Relaxed surfaces of WSSe (P-3m1)

Miller indices refer to the conventional cell with roughly a = 3.2 Å, c = 25.6 Å. A slab's termination, or an adsorbate's site, needn't be the most stable one. Unless it was free, the lattice is the bulk crystal's, which may come from another functional.

A (0001) slab (4 S, 4 Se and 4 W atoms), relaxed in r2SCAN+rVV10:
12
Lattice="3.2321 0 0 -1.6161 2.7991 0 0 0 37.2864" pbc="T T F"
S 1.616 0.933 7.37
W 0 1.866 8.912
S 1.616 0.933 10.454
Se 0 1.866 13.634
W 1.616 0.933 15.325
Se 0 1.866 17.015
Se 1.616 0.933 20.271
W 0 1.866 21.962
Se 1.616 0.933 23.652
S 0 1.866 26.832
W 1.616 0.933 28.375
S 0 1.866 29.916

A (0001) slab (4 S, 4 Se and 4 W atoms), relaxed in r2SCAN+rVV10:
12
Lattice="3.2321 0 0 -1.6161 2.7991 0 0 0 37.1428" pbc="T T F"
Se 1.616 0.933 7.365
W 0 1.866 9.054
Se 1.616 0.933 10.744
S 0 1.866 13.929
W 1.616 0.933 15.472
S 0 1.866 17.014
S 1.616 0.933 20.129
W 0 1.866 21.671
S 1.616 0.933 23.214
Se 0 1.866 26.399
W 1.616 0.933 28.089
Se 0 1.866 29.777
